Relaxed structures: P63/mmc Zr(0001) on I-42d AgInSe2(110)

11 cells of Zr(0001) on 2 of AgInSe2(110), with [5-4-10] along [1-10]; the film is strained by +3.8% and −1.5% in the plane and −1.0% along its normal. The learned potential PET-MAD placed the film on the substrate, for up to three pairs of terminations. DFT then relaxed up to 6 Å on each side of the interface, with the rest of the substrate held and the rest of the film rigid, and the same atoms of each slab alone.

The interface (Ag22In22Se44Zr55), relaxed in r2SCAN+rVV10:
143
Lattice="5.1362 6.9808 0 -9.4878 6.9808 0 0 0 48" pbc="T T F"
Se -4.614 6.185 6.786
Se 2.698 6.185 6.786
Se 0.02 2.693 7.334
Se -2.156 9.674 7.334
In -2.646 7.216 7.916
In 4.666 7.216 7.916
Ag -4.986 3.939 7.959
Ag 2.326 3.939 7.959
Ag -5.486 6.789 9.164
Ag 1.826 6.789 9.164
In -1.106 3.61 9.467
Se -8.168 6.192 9.458
Se -0.856 6.192 9.458
Se -5.657 9.51 9.541
Se 1.655 9.51 9.541
In -3.282 10.591 9.467
Se 0.095 2.654 11.589
Se -4.672 6.073 11.604
Se 2.64 6.073 11.604
Ag -2.193 6.985 11.614
Ag 5.119 6.985 11.614
Se -2.081 9.635 11.589
In -6.928 10.443 11.611
In 0.384 10.443 11.611
Ag -1.088 3.49 13.774
Se -8.288 6.127 13.797
Se -0.976 6.127 13.797
In -5.832 6.981 13.774
In 1.48 6.981 13.774
Se -5.747 9.58 13.751
Se 1.565 9.58 13.751
Ag -3.264 10.471 13.774
In 0 0 15.941
Ag -4.744 3.49 15.941
Ag 2.568 3.49 15.941
Se -4.632 6.127 15.918
Se 2.68 6.127 15.918
In -2.176 6.981 15.941
Se 0.084 2.599 15.964
Se -2.091 9.58 15.964
Se -3.544 2.636 18.131
In -1.088 3.49 18.108
Se -1.003 6.09 18.085
Ag -5.832 6.981 18.108
Ag 1.48 6.981 18.108
Se -5.72 9.617 18.131
In -3.264 10.471 18.108
Se -3.179 13.07 18.085
Ag 0 0 20.274
Se 0.112 2.636 20.251
In -4.744 3.49 20.274
In 2.568 3.49 20.274
Se -4.659 6.09 20.297
Se 2.653 6.09 20.297
Ag -2.176 6.981 20.274
Se -2.064 9.617 20.251
Ag -1.088 3.49 22.441
In -5.832 6.981 22.441
In 1.48 6.981 22.441
Se -5.747 9.58 22.418
Se 1.565 9.58 22.418
Ag -3.264 10.471 22.441
Se -8.288 6.127 22.464
Se -0.976 6.127 22.464
Se 0.277 2.61 24.531
Ag -4.845 3.605 24.48
Ag 2.719 3.769 24.512
In -0.018 0.039 24.556
Se -4.653 6.201 24.643
In -2.152 6.972 24.636
Se 2.624 6.344 24.69
Se -2.14 9.586 24.695
In -1.134 3.384 26.52
Se 1.568 9.546 26.539
Se -0.756 5.969 26.606
In -3.544 10.534 26.667
Se -3.268 13.14 26.743
Ag -5.913 7.042 26.791
Se -5.97 9.701 26.781
Ag 1.929 6.707 27.368
In -3.758 3.962 28.745
In 2.625 4.364 28.658
Ag 4.447 6.464 28.739
Ag -1.728 6.076 29.05
Se -0.82 2.376 29.14
Se -2.682 10.272 29.177
Se -4.837 7.012 29.252
Se 0.67 7.931 29.558
Zr 2.436 6.035 31.027
Zr -0.253 4.221 31.065
Zr -3.663 8.551 31.103
Zr -0.813 10.287 31.133
Zr -4.066 11.651 31.095
Zr 0.057 0.822 31.215
Zr -2.896 2.301 31.243
Zr -6.551 6.542 31.204
Zr -3.429 5.41 31.276
Zr -6.748 9.761 31.268
Zr -0.759 7.277 31.613
Zr 0.856 2.571 33.628
Zr 3.333 7.62 33.647
Zr -5.517 8.26 33.647
Zr -2.683 10.157 33.608
Zr -5.783 11.485 33.624
Zr -1.993 3.97 33.663
Zr -5.24 5.1 33.691
Zr 0.763 5.679 33.673
Zr -8.231 6.358 33.708
Zr -2.611 7.043 33.835
Zr 0.404 9.043 33.767
Zr 0.002 0.891 36.244
Zr -0.322 4.064 36.244
Zr -3.377 5.334 36.244
Zr 2.408 5.968 36.244
Zr -6.431 6.603 36.244
Zr -0.647 7.238 36.244
Zr -3.701 8.507 36.244
Zr 2.084 9.141 36.244
Zr -6.756 9.776 36.244
Zr -0.971 10.411 36.244
Zr -4.025 11.68 36.244
Zr 0.92 2.592 38.837
Zr -2.135 3.862 38.837
Zr -5.189 5.131 38.837
Zr 0.595 5.765 38.837
Zr -8.244 6.4 38.837
Zr -2.459 7.035 38.837
Zr 3.326 7.669 38.837
Zr -5.514 8.304 38.837
Zr 0.271 8.938 38.837
Zr -2.783 10.208 38.837
Zr -5.838 11.477 38.837
Zr 0.045 0.909 41.242
Zr -0.279 4.082 41.242
Zr -3.334 5.351 41.242
Zr 2.451 5.986 41.242
Zr -6.388 6.621 41.242
Zr -0.603 7.255 41.242
Zr -3.658 8.524 41.242
Zr 2.127 9.159 41.242
Zr -6.712 9.794 41.242
Zr -0.928 10.428 41.242
Zr -3.982 11.697 41.242

The strained slab of P63/mmc Zr(0001) alone (Zr55), relaxed in r2SCAN+rVV10:
55
Lattice="5.1362 6.9808 0 -9.4878 6.9808 0 0 0 23.04" pbc="T T F"
Zr 0.034 0.944 6.529
Zr -0.292 4.115 6.532
Zr -3.348 5.386 6.532
Zr 2.437 6.019 6.531
Zr -6.4 6.654 6.53
Zr -0.614 7.29 6.527
Zr -3.668 8.558 6.528
Zr 2.116 9.193 6.529
Zr -6.724 9.827 6.529
Zr -0.94 10.461 6.532
Zr -3.996 11.731 6.532
Zr 0.96 2.612 8.919
Zr -2.099 3.88 8.919
Zr -5.152 5.15 8.919
Zr 0.632 5.786 8.919
Zr -8.205 6.421 8.918
Zr -2.419 7.055 8.917
Zr 3.367 7.689 8.919
Zr -5.472 8.324 8.918
Zr 0.312 8.958 8.917
Zr -2.746 10.226 8.92
Zr -5.802 11.496 8.918
Zr 0.012 0.909 11.519
Zr -0.313 4.082 11.519
Zr -3.367 5.352 11.519
Zr 2.418 5.986 11.519
Zr -6.422 6.621 11.519
Zr -0.637 7.255 11.519
Zr -3.691 8.525 11.519
Zr 2.093 9.159 11.519
Zr -6.746 9.794 11.519
Zr -0.961 10.428 11.519
Zr -4.016 11.698 11.519
Zr 0.929 2.61 14.112
Zr -2.125 3.88 14.112
Zr -5.18 5.149 14.112
Zr 0.605 5.783 14.112
Zr -8.234 6.418 14.112
Zr -2.449 7.052 14.112
Zr 3.335 7.687 14.112
Zr -5.504 8.322 14.112
Zr 0.281 8.956 14.112
Zr -2.774 10.226 14.112
Zr -5.828 11.495 14.112
Zr 0.055 0.927 16.517
Zr -0.269 4.1 16.517
Zr -3.324 5.369 16.517
Zr 2.461 6.004 16.517
Zr -6.378 6.638 16.517
Zr -0.594 7.273 16.517
Zr -3.648 8.542 16.517
Zr 2.137 9.177 16.517
Zr -6.702 9.812 16.517
Zr -0.918 10.446 16.517
Zr -3.972 11.715 16.517
